Relaxed structures from a DFT study of these cases:
- isopropoxodimethylaluminium adsorbed on a full inhibitor layer of butanethiol (bound by BuSH → C4H9S* + ½ H2; 6.1 per nm²) on bare Cu(111)
- the reaction AlMe2(OiPr) → C5H12AlO* + H* (by C-H scission; AlMe2(OiPr) = isopropoxodimethylaluminium) at a full inhibitor layer of butanethiol (bound by BuSH → C4H9S* + ½ H2; 6.1 per nm²) on bare Cu(111)
- the reaction [C4H9S]* + AlMe2(OiPr) → Me* + [C4H9S]AlMe(OiPr) (AlMe2(OiPr) = isopropoxodimethylaluminium) at a full inhibitor layer of butanethiol (bound by BuSH → C4H9S* + ½ H2; 6.1 per nm²) on bare Cu(111)
- the reaction AlMe2(OiPr) → AlMe(OiPr)* + Me* (AlMe2(OiPr) = isopropoxodimethylaluminium) at a full inhibitor layer of butanethiol (bound by BuSH → C4H9S* + ½ H2; 6.1 per nm²) on bare Cu(111)
- isopropoxodimethylaluminium adsorbed on a full inhibitor layer of butanethiol (bound by BuSH → C4H9S* + ½ H2; 6.1 per nm²), less one molecule per cell, on bare Cu(111)
- the reaction [C4H9S]* + AlMe2(OiPr) → Me* + [C4H9S]AlMe(OiPr) (AlMe2(OiPr) = isopropoxodimethylaluminium) at a full inhibitor layer of butanethiol (bound by BuSH → C4H9S* + ½ H2; 6.1 per nm²), less one molecule per cell, on bare Cu(111)
- the reaction AlMe2(OiPr) → AlMe(OiPr)* + Me* (AlMe2(OiPr) = isopropoxodimethylaluminium) at a full inhibitor layer of butanethiol (bound by BuSH → C4H9S* + ½ H2; 6.1 per nm²), less one molecule per cell, on bare Cu(111)
- the reaction AlMe2(OiPr) → C5H12AlO* + H* (by C-H scission; AlMe2(OiPr) = isopropoxodimethylaluminium) at a full inhibitor layer of butanethiol (bound by BuSH → C4H9S* + ½ H2; 6.1 per nm²), less one molecule per cell, on bare Cu(111)

They can include metastable forms and reference structures, such as a clean host or a free molecule. Learned potentials proposed many of the starting structures, and made any amorphous part.

A slab (AlC37Cu108H85OS8), relaxed in r2SCAN+rVV10 with the first 54 atoms held:
240
Lattice="13.0813 0 0 -6.5407 11.3288 0 0 0 30" pbc="T T F"
Cu 2.907 0 6
Cu 7.267 0 6
Cu 11.628 0 6
Cu 0.727 1.259 6
Cu 5.087 1.259 6
Cu 9.448 1.259 6
Cu -1.454 2.518 6
Cu 2.907 2.518 6
Cu 7.267 2.518 6
Cu 0.727 3.776 6
Cu 5.087 3.776 6
Cu 9.448 3.776 6
Cu -1.454 5.035 6
Cu 2.907 5.035 6
Cu 7.267 5.035 6
Cu -3.634 6.294 6
Cu 0.727 6.294 6
Cu 5.087 6.294 6
Cu -1.454 7.553 6
Cu 2.907 7.553 6
Cu 7.267 7.553 6
Cu -3.634 8.811 6
Cu 0.727 8.811 6
Cu 5.087 8.811 6
Cu -5.814 10.07 6
Cu -1.453 10.07 6
Cu 2.907 10.07 6
Cu 1.454 0 8.056
Cu 5.814 0 8.056
Cu 10.174 0 8.056
Cu -0.727 1.259 8.056
Cu 3.634 1.259 8.056
Cu 7.994 1.259 8.056
Cu 1.454 2.518 8.056
Cu 5.814 2.518 8.056
Cu 10.174 2.518 8.056
Cu -0.727 3.776 8.056
Cu 3.634 3.776 8.056
Cu 7.994 3.776 8.056
Cu -2.907 5.035 8.056
Cu 1.454 5.035 8.056
Cu 5.814 5.035 8.056
Cu -0.727 6.294 8.056
Cu 3.634 6.294 8.056
Cu 7.994 6.294 8.056
Cu -2.907 7.553 8.056
Cu 1.454 7.553 8.056
Cu 5.814 7.553 8.056
Cu -5.087 8.811 8.056
Cu -0.727 8.811 8.056
Cu 3.634 8.811 8.056
Cu -2.907 10.07 8.056
Cu 1.454 10.07 8.056
Cu 5.814 10.07 8.056
Cu 2.169 1.249 10.097
Cu 6.542 1.24 10.121
Cu 10.888 1.231 10.121
Cu -0.005 2.523 10.077
Cu 4.362 2.509 10.119
Cu 8.718 2.518 10.102
Cu 6.527 3.739 10.108
Cu 10.885 3.747 10.095
Cu 2.164 3.764 10.087
Cu -0.015 5.013 10.071
Cu 4.335 5.01 10.136
Cu 8.716 5.018 10.099
Cu -2.205 6.285 10.077
Cu 2.182 6.267 10.136
Cu 6.519 6.286 10.113
Cu -0.007 7.537 10.066
Cu 4.369 7.509 10.1
Cu 8.722 7.523 10.103
Cu -2.189 8.827 10.121
Cu 2.189 8.792 10.106
Cu 6.541 8.795 10.12
Cu -4.362 10.072 10.085
Cu -0.006 10.064 10.13
Cu 4.37 10.057 10.09
Cu -2.17 11.294 10.129
Cu 2.178 11.305 10.091
Cu 6.537 11.307 10.087
Cu 2.858 0.029 12.122
Cu 0.706 1.277 12.102
Cu 5.111 1.267 12.138
Cu 9.458 1.268 12.137
Cu -1.462 2.545 12.116
Cu 2.881 2.525 12.114
Cu -1.47 5.04 12.103
Cu 7.279 5.01 12.07
Cu 0.686 6.306 12.123
Cu 2.915 7.438 12.148
Cu -1.536 7.529 12.064
Cu -3.651 8.823 12.119
Cu 0.802 8.779 12.109
Cu 5.109 8.761 12.118
Cu -5.814 10.114 12.128
Cu 2.929 10.119 12.12
Cu 7.287 2.562 12.175
Cu 5.135 3.747 12.203
Cu 0.703 3.798 12.186
Cu 9.467 3.757 12.191
Cu 2.861 4.955 12.242
Cu 5.081 6.236 12.217
Cu 9.449 6.288 12.193
Cu 7.253 7.453 12.159
Cu 0.755 11.271 12.154
Cu 5.093 11.265 12.156
Cu -1.428 10.057 12.328
H -0.088 5.11 13.026
C 2.227 3.673 13.8
S 7.983 1.238 13.931
S 12.362 1.214 13.903
S -0.521 8.54 13.876
S 7.957 8.769 13.875
S 3.637 8.888 13.861
S 4.199 0.316 13.956
H 2.707 2.706 14.064
H 1.177 3.564 14.145
S 9.683 5.006 14.081
S 5.021 5.064 14.224
H 1.757 7.123 14.633
H -1.319 4.065 14.899
H -1.285 5.843 14.908
H 7.125 6.031 14.866
H 9.894 0.432 15.149
H -5.621 11.278 15.131
H 1.26 1.687 15.218
C -1.886 4.965 15.154
H -3.444 7.7 15.217
H 5.548 8.336 15.198
H 5.252 10.071 15.178
C 0.473 0.934 15.295
C 9.189 1.243 15.341
H 9.729 2.191 15.274
Al 2.887 4.861 15.251
C -4.004 8.631 15.342
C 4.776 9.097 15.305
H -3.313 9.476 15.27
H -0.187 10.409 15.33
C 4.694 1.311 15.438
H 5.778 1.429 15.358
H 4.24 2.3 15.365
C 6.277 5.638 15.431
H 0.72 5.97 15.443
H 1.183 9.28 15.36
C 0.094 9.357 15.409
C 1.724 6.411 15.453
H 7.383 3.874 15.929
H 5.801 6.472 15.952
C 6.701 4.574 16.425
H 1.809 6.973 16.384
H 12.025 0.284 16.647
C -0.268 1.04 16.611
C -2.294 4.967 16.614
H -0.296 7.605 16.563
H 7.579 7.798 16.627
H 3.44 8.045 16.603
C -4.823 8.654 16.62
C -0.466 8.68 16.643
C 4.016 8.973 16.61
H -5.459 9.544 16.624
H 7.919 0.136 16.668
H 3.184 0.531 16.74
C 4.276 0.606 16.712
C 8.476 1.077 16.671
H -0.783 2.006 16.656
H -1.548 8.82 16.685
H 3.285 9.786 16.686
H -1.884 10.91 16.706
H 7.736 1.874 16.794
H 5.826 4.005 16.756
O 3.053 4.1 16.828
H 10.079 4.149 16.795
H -2.834 5.894 16.831
H -0.543 3.939 17.338
H 8.256 5.781 17.29
H -0.422 5.676 17.411
C -1.114 4.844 17.572
C 7.373 5.232 17.626
H 10.202 0.32 17.712
H 1.454 1.639 17.732
C 0.655 0.898 17.814
H 5.585 8.095 17.785
C 4.929 8.971 17.832
H 1.271 9.141 17.82
H 5.596 9.837 17.808
H -5.393 11.249 17.786
C 9.44 1.09 17.856
H 5.868 1.37 17.939
H 9.988 2.04 17.873
H 4.42 2.365 17.917
H 2.089 5.601 17.874
H 4.507 6.073 17.893
H -3.3 7.763 17.856
C -3.964 8.635 17.882
C 0.181 9.199 17.922
H -3.312 9.514 17.885
C 4.773 1.331 17.958
C 2.794 4.774 18.048
H 6.69 5.98 18.04
H -0.056 10.261 18.046
H 8.506 3.543 18.36
C 4.077 5.366 18.605
H 1.191 3.48 18.693
C 7.762 4.253 18.719
H 4.807 4.574 18.785
C -1.567 4.822 19.025
C -0.081 1.06 19.138
H 6.895 3.681 19.058
C 2.146 3.847 19.063
H 0.048 7.374 19.084
C 4.147 8.959 19.138
C 4.308 0.659 19.244
C 8.74 0.862 19.19
H -0.595 2.024 19.186
H -2.222 3.97 19.222
H 7.669 7.717 19.218
H 3.426 8.139 19.154
C -0.252 8.423 19.158
C -4.784 8.609 19.166
H -5.441 9.48 19.237
H 1.725 11.208 19.219
H 12.246 0.281 19.274
H 3.217 0.607 19.288
H 2.788 2.991 19.279
H -2.129 5.728 19.271
H -1.339 8.445 19.279
H 3.591 9.888 19.272
H -1.854 10.964 19.318
H 7.962 1.605 19.368
H 3.901 5.891 19.547
H 8.186 4.766 19.585
H -0.719 4.76 19.71
H 9.448 0.915 20.021
H 0.608 1.011 19.985
H 1.964 4.383 19.998
H -4.135 8.612 20.045
H 4.809 8.838 19.999
H 4.652 1.202 20.127
H 0.193 8.835 20.066

A slab (C32Cu108H72S8), relaxed in r2SCAN+rVV10 with the first 54 atoms held:
220
Lattice="13.0813 0 0 -6.5407 11.3288 0 0 0 27.5" pbc="T T F"
Cu 2.907 0 6
Cu 7.267 0 6
Cu 11.628 0 6
Cu 0.727 1.259 6
Cu 5.087 1.259 6
Cu 9.448 1.259 6
Cu -1.454 2.518 6
Cu 2.907 2.518 6
Cu 7.267 2.518 6
Cu 0.727 3.776 6
Cu 5.087 3.776 6
Cu 9.448 3.776 6
Cu -1.454 5.035 6
Cu 2.907 5.035 6
Cu 7.267 5.035 6
Cu -3.634 6.294 6
Cu 0.727 6.294 6
Cu 5.087 6.294 6
Cu -1.454 7.553 6
Cu 2.907 7.553 6
Cu 7.267 7.553 6
Cu -3.634 8.811 6
Cu 0.727 8.811 6
Cu 5.087 8.811 6
Cu -5.814 10.07 6
Cu -1.453 10.07 6
Cu 2.907 10.07 6
Cu 1.454 0 8.055
Cu 5.814 0 8.055
Cu 10.174 0 8.055
Cu -0.727 1.259 8.055
Cu 3.634 1.259 8.055
Cu 7.994 1.259 8.055
Cu 1.454 2.518 8.055
Cu 5.814 2.518 8.055
Cu 10.174 2.518 8.055
Cu -0.727 3.776 8.055
Cu 3.634 3.776 8.055
Cu 7.994 3.776 8.055
Cu -2.907 5.035 8.055
Cu 1.454 5.035 8.055
Cu 5.814 5.035 8.055
Cu -0.727 6.294 8.055
Cu 3.634 6.294 8.055
Cu 7.994 6.294 8.055
Cu -2.907 7.553 8.055
Cu 1.454 7.553 8.055
Cu 5.814 7.553 8.055
Cu -5.087 8.811 8.055
Cu -0.727 8.811 8.055
Cu 3.634 8.811 8.055
Cu -2.907 10.07 8.055
Cu 1.454 10.07 8.055
Cu 5.814 10.07 8.055
Cu 2.16 1.242 10.107
Cu 6.54 1.24 10.131
Cu 10.885 1.248 10.142
Cu -0.015 2.511 10.065
Cu 4.373 2.497 10.108
Cu 8.721 2.524 10.11
Cu 6.529 3.742 10.11
Cu 10.888 3.745 10.109
Cu 2.184 3.771 10.099
Cu -0.023 5.033 10.083
Cu 4.345 5.009 10.083
Cu 8.719 5.022 10.094
Cu -2.208 6.293 10.084
Cu 2.179 6.29 10.116
Cu 6.528 6.296 10.107
Cu -0.013 7.549 10.069
Cu 4.36 7.532 10.094
Cu 8.719 7.529 10.11
Cu -2.196 8.822 10.128
Cu 2.193 8.805 10.112
Cu 6.536 8.807 10.136
Cu -4.358 10.082 10.102
Cu -0.004 10.067 10.123
Cu 4.372 10.065 10.103
Cu -2.175 11.293 10.136
Cu 2.189 11.308 10.105
Cu 6.541 11.314 10.099
Cu 0.707 1.311 12.137
Cu 2.877 2.526 12.093
Cu 0.721 3.811 12.086
Cu -1.44 5.047 12.094
Cu 7.259 5.021 12.069
Cu 5.072 6.228 12.122
Cu 0.696 6.283 12.113
Cu -1.524 7.506 12.083
Cu -3.661 8.818 12.134
Cu 0.815 8.777 12.099
Cu -5.814 10.134 12.145
Cu 0.768 11.253 12.146
Cu 5.103 11.287 12.145
Cu 2.859 0.047 12.178
Cu 5.106 1.235 12.157
Cu 9.44 1.278 12.161
Cu -1.446 2.591 12.169
Cu 7.272 2.584 12.174
Cu 5.11 3.744 12.174
Cu 9.467 3.776 12.195
Cu 2.85 5.038 12.189
Cu 9.447 6.291 12.2
Cu 2.914 7.473 12.153
Cu 7.241 7.455 12.174
Cu 5.097 8.762 12.162
Cu 2.952 10.114 12.163
Cu -1.414 10.009 12.281
S 7.826 1.265 13.924
S 12.256 1.308 13.928
S -0.429 8.487 13.897
S 7.896 8.801 13.894
S 3.611 8.861 13.939
S 4.17 0.31 14.001
S 4.159 4.644 13.998
S 9.485 5.029 14.091
H 5.853 6.352 14.485
H -1.466 4.162 14.868
H -1.48 5.939 14.877
H 1.243 0.809 15.092
H 0.905 2.554 15.061
C -2.058 5.045 15.127
C 5.173 5.74 15.09
H -3.146 9.309 15.089
H 9.713 0.531 15.229
C 0.466 1.567 15.235
H 5.219 2.08 15.23
H 9.584 2.299 15.196
H 1.194 9.622 15.232
H 5.122 10.207 15.24
C 9.022 1.371 15.33
H 3.46 2.248 15.269
H -3.679 7.623 15.323
C -4.003 8.668 15.313
C 4.282 1.539 15.38
H 5.491 8.487 15.398
C 4.683 9.22 15.407
C 0.144 9.378 15.406
H -0.435 10.303 15.448
H 6.593 4.198 15.545
H 4.462 6.404 15.588
C 5.945 4.898 16.087
H 7.6 6.212 16.438
H 0.575 7.605 16.52
H -5.001 10.124 16.536
C 8.268 1.341 16.647
C -0.203 1.465 16.593
H -1.051 2.158 16.629
C -2.47 5.032 16.588
C -0.052 8.498 16.624
C -4.694 9.072 16.602
H 7.66 0.431 16.698
H 12.45 0.463 16.702
C 4.246 0.835 16.721
H 7.565 2.181 16.68
H 5.238 4.298 16.67
H -1.09 8.146 16.656
H 3.311 8.205 16.717
H 7.467 8.494 16.719
C 3.867 9.151 16.685
H 3.113 9.945 16.675
H 5.036 0.078 16.759
H 3.3 0.292 16.824
H 9.982 4.154 16.771
H -3.109 5.901 16.79
C 6.789 5.76 17.02
H -0.668 4.159 17.38
H -0.669 5.907 17.376
H 6.174 6.584 17.4
H 1.177 2.742 17.643
C -1.299 5.033 17.564
H 1.578 1.04 17.719
H -2.91 9.479 17.746
H 9.928 0.585 17.795
C 0.74 1.743 17.757
H 5.41 2.275 17.808
H 9.781 2.323 17.828
H 3.688 2.601 17.824
H 7.968 4.141 17.85
C -3.815 8.867 17.832
C 9.196 1.398 17.858
C 4.428 1.796 17.892
H -3.476 7.824 17.863
H 5.475 8.467 17.934
C 0.281 9.212 17.93
C 4.733 9.271 17.937
H 1.315 9.566 17.897
H 5.308 10.202 17.899
H -0.344 10.106 18.022
C 7.356 4.977 18.195
H 6.553 4.567 18.814
H 7.986 5.603 18.833
C -1.773 5.041 19.012
C 0.038 1.632 19.104
H 0.699 7.425 19.085
C 0.08 8.324 19.149
C -4.553 9.202 19.122
H -4.93 10.229 19.1
H 7.865 0.379 19.235
H 12.707 0.629 19.249
C 4.313 1.099 19.241
C 8.434 1.311 19.174
H -0.793 2.339 19.171
H -2.403 4.173 19.225
H -2.371 5.932 19.221
H -0.961 8 19.227
C 3.926 9.216 19.227
H 5.059 0.306 19.339
H 7.721 2.134 19.268
H 3.354 8.287 19.291
H 7.668 8.542 19.259
H 3.216 10.044 19.287
H 3.329 0.64 19.366
H -0.936 5.029 19.714
H 0.72 1.835 19.932
H 9.107 1.35 20.033
H -3.907 9.102 19.996
H 4.464 1.797 20.068
H 0.341 8.844 20.073
H 4.575 9.271 20.104

A slab (C32Cu108H72S8), relaxed in r2SCAN+rVV10 with the first 54 atoms held:
220
Lattice="13.0813 0 0 -6.5407 11.3288 0 0 0 27.5" pbc="T T F"
Cu 2.907 0 6
Cu 7.267 0 6
Cu 11.628 0 6
Cu 0.727 1.259 6
Cu 5.087 1.259 6
Cu 9.448 1.259 6
Cu -1.454 2.518 6
Cu 2.907 2.518 6
Cu 7.267 2.518 6
Cu 0.727 3.776 6
Cu 5.087 3.776 6
Cu 9.448 3.776 6
Cu -1.454 5.035 6
Cu 2.907 5.035 6
Cu 7.267 5.035 6
Cu -3.634 6.294 6
Cu 0.727 6.294 6
Cu 5.087 6.294 6
Cu -1.454 7.553 6
Cu 2.907 7.553 6
Cu 7.267 7.553 6
Cu -3.634 8.811 6
Cu 0.727 8.811 6
Cu 5.087 8.811 6
Cu -5.814 10.07 6
Cu -1.453 10.07 6
Cu 2.907 10.07 6
Cu 1.454 0 8.055
Cu 5.814 0 8.055
Cu 10.174 0 8.055
Cu -0.727 1.259 8.055
Cu 3.634 1.259 8.055
Cu 7.994 1.259 8.055
Cu 1.454 2.518 8.055
Cu 5.814 2.518 8.055
Cu 10.174 2.518 8.055
Cu -0.727 3.776 8.055
Cu 3.634 3.776 8.055
Cu 7.994 3.776 8.055
Cu -2.907 5.035 8.055
Cu 1.454 5.035 8.055
Cu 5.814 5.035 8.055
Cu -0.727 6.294 8.055
Cu 3.634 6.294 8.055
Cu 7.994 6.294 8.055
Cu -2.907 7.553 8.055
Cu 1.454 7.553 8.055
Cu 5.814 7.553 8.055
Cu -5.087 8.811 8.055
Cu -0.727 8.811 8.055
Cu 3.634 8.811 8.055
Cu -2.907 10.07 8.055
Cu 1.454 10.07 8.055
Cu 5.814 10.07 8.055
Cu 6.535 1.246 10.135
Cu 2.171 1.252 10.136
Cu 10.889 1.253 10.136
Cu -0.007 2.512 10.073
Cu 4.351 2.503 10.081
Cu 8.721 2.515 10.115
Cu 2.186 3.758 10.098
Cu 6.54 3.752 10.105
Cu 10.897 3.755 10.096
Cu -0.031 5.029 10.092
Cu 4.36 5.033 10.095
Cu 8.71 5.023 10.125
Cu -2.186 6.299 10.091
Cu 2.185 6.314 10.103
Cu 6.534 6.291 10.113
Cu -0.012 7.543 10.078
Cu 4.36 7.524 10.142
Cu 8.716 7.528 10.103
Cu -2.196 8.802 10.136
Cu 2.155 8.788 10.121
Cu 6.528 8.801 10.138
Cu -4.363 10.067 10.09
Cu 0 10.062 10.097
Cu 4.376 10.056 10.099
Cu -6.536 11.321 10.094
Cu -2.178 11.308 10.092
Cu 2.184 11.313 10.081
Cu 0.734 1.304 12.14
Cu 5.093 1.27 12.136
Cu -1.423 2.574 12.147
Cu 5.039 3.744 12.086
Cu 0.733 3.825 12.098
Cu -1.441 5.03 12.14
Cu 7.314 5.02 12.143
Cu 2.883 5.067 12.105
Cu 0.731 6.265 12.099
Cu -1.427 7.486 12.143
Cu 7.289 7.486 12.15
Cu -3.63 8.808 12.149
Cu 2.911 10.035 12.08
Cu -5.809 10.149 12.134
Cu -1.442 10.124 12.145
Cu -3.627 11.289 12.132
Cu 0.753 11.25 12.132
Cu 5.079 11.26 12.138
Cu 9.463 1.22 12.163
Cu 2.87 2.62 12.193
Cu 7.265 2.56 12.174
Cu 9.487 3.722 12.161
Cu -3.594 6.322 12.156
Cu 5.09 6.263 12.207
Cu 0.711 8.778 12.177
Cu 5.102 8.784 12.19
Cu 2.85 7.543 12.251
S 3.597 1.281 13.889
S 7.951 1.274 13.916
S 12.308 1.291 13.896
S 5.954 4.976 13.934
S -0.913 8.809 13.922
S 7.902 8.877 13.889
S 9.93 5.038 13.982
S 4.071 8.104 14.095
H 2.905 10.17 14.601
H -1.081 5.91 14.901
H -1.166 4.138 15.028
H 4.627 10.267 14.976
H 7.654 6.198 15.113
C 3.737 9.638 15.072
H 5.309 2.317 15.22
H 0.883 2.421 15.234
C -1.726 5.068 15.168
H -3.375 9.803 15.191
H 5.392 0.547 15.305
H 1.097 0.668 15.274
H 9.904 1.031 15.311
H 9.28 2.687 15.317
H 0.844 7.942 15.326
H 0.868 9.716 15.26
C 4.718 1.407 15.356
C 0.359 1.469 15.35
C 8.998 1.633 15.399
C 6.646 5.881 15.388
H -3.483 8.044 15.357
C 0.225 8.841 15.381
C -4.063 8.971 15.358
H 6.014 6.763 15.509
H 7.319 4.136 16.424
C 3.43 9.325 16.525
H 7.859 0.303 16.643
C -0.437 1.397 16.639
C 3.906 1.428 16.636
H -1.207 2.178 16.641
H 3.233 2.292 16.626
C 6.661 4.993 16.615
C -2.269 5.197 16.58
H 2.644 8.567 16.575
C -4.876 9.132 16.628
H -1.199 9.829 16.639
H -5.43 10.078 16.59
H 12.106 0.442 16.677
H 3.265 0.539 16.672
C 8.236 1.333 16.676
H 7.351 1.973 16.736
H -2.844 6.127 16.658
H -1.312 8.083 16.673
H 7.451 8.343 16.68
C -0.596 8.913 16.657
H 10.098 4.386 16.768
H 5.657 4.587 16.792
H 5.008 7.935 16.944
H 3.014 10.233 16.98
H 5.422 9.6 17.29
C 4.612 8.865 17.361
H -0.58 4.271 17.544
H -0.502 6.02 17.495
C -1.185 5.178 17.652
H 8.112 6.196 17.653
H 10.005 0.914 17.83
H 5.415 2.368 17.846
H 0.97 2.492 17.845
H -3.26 9.891 17.835
H 5.477 0.62 17.868
H 1.219 0.763 17.855
C 0.441 1.533 17.878
C 4.786 1.472 17.882
C 9.098 1.521 17.921
C 7.136 5.74 17.858
H -3.438 8.155 17.891
C 0.246 8.885 17.929
C -4.007 9.091 17.88
H 0.978 9.697 17.896
H 9.443 2.561 17.967
H 0.83 7.958 17.959
H 6.448 6.567 18.063
C 4.222 8.662 18.819
H 7.968 4.044 18.914
H 3.423 7.92 18.909
C 7.241 4.842 19.081
C -1.781 5.238 19.053
H 8.074 0.105 19.205
H 12.207 0.462 19.228
C 8.368 1.158 19.207
C -0.357 1.424 19.17
C 3.982 1.463 19.175
H -1.115 2.209 19.231
H 3.307 2.322 19.222
H -2.41 4.365 19.247
H -2.413 6.122 19.172
C -0.59 9.006 19.196
C -4.817 9.21 19.164
H -1.146 9.948 19.212
H -5.398 10.136 19.18
H 3.37 0.561 19.256
H 7.459 1.751 19.328
H 6.28 4.37 19.307
H -1.317 8.194 19.269
H 7.56 8.38 19.256
H 3.852 9.594 19.258
H 5.064 8.322 19.425
H -1.008 5.272 19.824
H 0.287 1.51 20.048
H 7.557 5.399 19.966
H -4.173 9.205 20.046
H 8.998 1.325 20.084
H 4.635 1.503 20.05
H 0.038 8.975 20.089

A slab (AlC37Cu108H85OS8), relaxed in r2SCAN+rVV10 with the first 54 atoms held:
240
Lattice="13.0813 0 0 -6.5407 11.3288 0 0 0 30" pbc="T T F"
Cu 2.907 0 6
Cu 7.267 0 6
Cu 11.628 0 6
Cu 0.727 1.259 6
Cu 5.087 1.259 6
Cu 9.448 1.259 6
Cu -1.454 2.518 6
Cu 2.907 2.518 6
Cu 7.267 2.518 6
Cu 0.727 3.776 6
Cu 5.087 3.776 6
Cu 9.448 3.776 6
Cu -1.454 5.035 6
Cu 2.907 5.035 6
Cu 7.267 5.035 6
Cu -3.634 6.294 6
Cu 0.727 6.294 6
Cu 5.087 6.294 6
Cu -1.454 7.553 6
Cu 2.907 7.553 6
Cu 7.267 7.553 6
Cu -3.634 8.811 6
Cu 0.727 8.811 6
Cu 5.087 8.811 6
Cu -5.814 10.07 6
Cu -1.453 10.07 6
Cu 2.907 10.07 6
Cu 1.454 0 8.056
Cu 5.814 0 8.056
Cu 10.174 0 8.056
Cu -0.727 1.259 8.056
Cu 3.634 1.259 8.056
Cu 7.994 1.259 8.056
Cu 1.454 2.518 8.056
Cu 5.814 2.518 8.056
Cu 10.174 2.518 8.056
Cu -0.727 3.776 8.056
Cu 3.634 3.776 8.056
Cu 7.994 3.776 8.056
Cu -2.907 5.035 8.056
Cu 1.454 5.035 8.056
Cu 5.814 5.035 8.056
Cu -0.727 6.294 8.056
Cu 3.634 6.294 8.056
Cu 7.994 6.294 8.056
Cu -2.907 7.553 8.056
Cu 1.454 7.553 8.056
Cu 5.814 7.553 8.056
Cu -5.087 8.811 8.056
Cu -0.727 8.811 8.056
Cu 3.634 8.811 8.056
Cu -2.907 10.07 8.056
Cu 1.454 10.07 8.056
Cu 5.814 10.07 8.056
Cu 6.531 1.243 10.145
Cu 2.166 1.253 10.129
Cu 10.89 1.251 10.14
Cu 0.006 2.53 10.099
Cu 4.366 2.513 10.091
Cu 8.722 2.508 10.113
Cu 6.548 3.749 10.098
Cu 2.187 3.757 10.087
Cu 10.895 3.755 10.088
Cu -0.031 5.031 10.095
Cu 4.355 5.022 10.125
Cu 8.702 5.018 10.136
Cu -2.197 6.294 10.077
Cu 2.178 6.297 10.076
Cu 6.539 6.3 10.107
Cu -0.002 7.53 10.115
Cu 4.361 7.524 10.108
Cu 8.707 7.525 10.105
Cu -2.184 8.808 10.105
Cu 2.143 8.798 10.119
Cu 6.537 8.804 10.095
Cu -4.376 10.077 10.101
Cu -0.008 10.06 10.113
Cu 4.365 10.077 10.094
Cu -2.18 11.309 10.099
Cu 2.172 11.32 10.083
Cu 6.54 11.312 10.114
Cu 0.723 1.275 12.148
Cu -1.436 2.585 12.132
Cu 2.907 2.575 12.13
Cu 5.102 3.721 12.13
Cu 0.74 3.82 12.133
Cu -1.478 5.041 12.107
Cu 7.242 5.039 12.146
Cu 2.902 5.066 12.11
Cu 0.747 6.271 12.14
Cu -1.457 7.495 12.112
Cu 2.917 7.58 12.149
Cu -3.624 8.802 12.083
Cu 5.059 8.806 12.094
Cu 2.912 10.036 12.096
Cu -3.642 11.26 12.145
Cu 0.748 11.254 12.146
Cu 5.092 1.244 12.15
Cu 9.459 1.221 12.172
Cu 7.278 2.547 12.178
Cu 9.45 3.73 12.153
Cu -3.649 6.347 12.166
Cu 5.077 6.351 12.179
Cu 7.279 7.547 12.181
Cu 0.748 8.773 12.216
Cu -5.797 10.079 12.182
Cu -1.457 10.097 12.174
Cu 5.067 11.243 12.177
C 1.5 5.054 13.785
S 3.535 1.266 13.888
S 12.243 1.297 13.897
S 10.103 5.073 13.933
S -0.805 8.822 13.938
S 7.976 1.306 13.957
S 5.554 4.993 13.951
S 7.094 8.816 14.042
H 2.541 5.039 14.144
H 1.018 4.173 14.234
H 1.04 5.941 14.247
H -1.01 6.06 14.93
H 7.467 6.042 14.969
H -3.939 9.668 15.041
H 2.863 9.916 15.033
H -1.025 4.283 15.103
H 7.538 4.28 15.124
H 5.426 0.619 15.246
H 0.975 2.169 15.231
H 9.472 2.701 15.225
C -1.623 5.194 15.191
C 6.889 5.152 15.224
S 3.521 7.641 15.201
H -4.046 7.904 15.179
H 0.907 0.408 15.288
H 5.136 2.365 15.287
C -4.61 8.837 15.278
H 4.593 9.741 15.329
H 9.86 0.988 15.422
C 0.303 1.316 15.352
C 4.655 1.384 15.357
C 9.043 1.713 15.417
H 0.564 10.187 15.371
C 0.093 9.209 15.51
H 0.881 8.458 15.611
C 3.603 9.416 15.666
H 3.428 4.087 15.856
H -1.627 9.971 16.53
C 3.848 1.231 16.632
C -0.489 1.393 16.644
H 3.003 1.921 16.602
H -1.169 2.253 16.609
H 7.404 2.387 16.638
H 1.811 4.099 16.562
C -2.231 5.331 16.57
C 6.3 5.259 16.618
H -2.799 6.267 16.624
C 7.83 8.984 16.648
H 3.416 0.225 16.675
H 11.956 0.505 16.731
C 8.231 1.669 16.698
C 2.837 4.456 16.696
H 10.119 4.529 16.714
H 5.659 6.15 16.662
H -1.411 8.242 16.697
C -0.869 9.196 16.683
H 7.27 9.926 16.672
H 7.764 0.682 16.796
H 5.658 4.393 16.818
H 7.081 8.193 16.779
Al 2.848 6.384 16.861
C 3.371 9.731 17.13
H 3.229 10.814 17.21
H 8.02 6.216 17.485
H 2.434 9.281 17.462
H 3.222 4.004 17.614
H -0.609 4.365 17.605
H 8.025 4.475 17.631
H -0.504 6.118 17.609
C -1.208 5.28 17.7
C 7.378 5.354 17.692
H -3.534 9.76 17.678
H 1.034 2.403 17.774
H 5.169 2.474 17.783
H -3.69 8.026 17.782
C -4.266 8.959 17.808
H 5.398 9.874 17.832
H 1.119 0.662 17.873
C 0.417 1.503 17.866
C 4.674 1.501 17.885
C 9.071 1.955 17.94
H 9.502 2.958 17.864
H 5.481 0.766 17.961
H 9.928 1.276 17.975
H 4.729 8.266 17.957
C -0.162 9.402 18.02
H 0.406 10.338 17.988
C 4.485 9.328 18.085
H 0.576 8.606 18.161
O 2.306 6.959 18.381
H 3.104 2.308 19.149
H 1.468 5.223 19.143
C -1.887 5.312 19.065
C 6.797 5.465 19.094
H -1.835 10.239 19.125
C -0.353 1.546 19.178
C 3.835 1.496 19.158
C 8.269 1.831 19.228
H -1.049 2.39 19.198
H 7.414 2.511 19.226
H 10.481 4.489 19.162
H -2.445 6.242 19.203
H 6.143 6.337 19.181
C -4.949 9.106 19.161
C -1.113 9.427 19.208
H -5.493 10.053 19.226
H 3.275 0.563 19.263
H 12.144 0.634 19.32
H 7.882 0.816 19.35
H 6.198 4.584 19.34
H 7.409 8.304 19.324
H -1.678 8.495 19.279
H 3.917 5.129 19.521
C 1.996 6.124 19.496
C 4.095 9.589 19.533
H 3.816 10.636 19.681
H 7.58 5.556 19.849
H 3.233 8.977 19.801
H -1.168 5.227 19.881
H 0.16 7.175 19.935
H 0.321 1.646 20.032
H 4.458 1.613 20.048
H -4.227 9.08 19.98
H 8.88 2.062 20.105
H -0.569 9.559 20.146
C 3.274 5.693 20.197
H 4.911 9.359 20.223
C 1.079 6.881 20.439
H 3.826 6.572 20.54
H 1.575 7.784 20.802
H 3.052 5.062 21.06
H 0.817 6.261 21.299
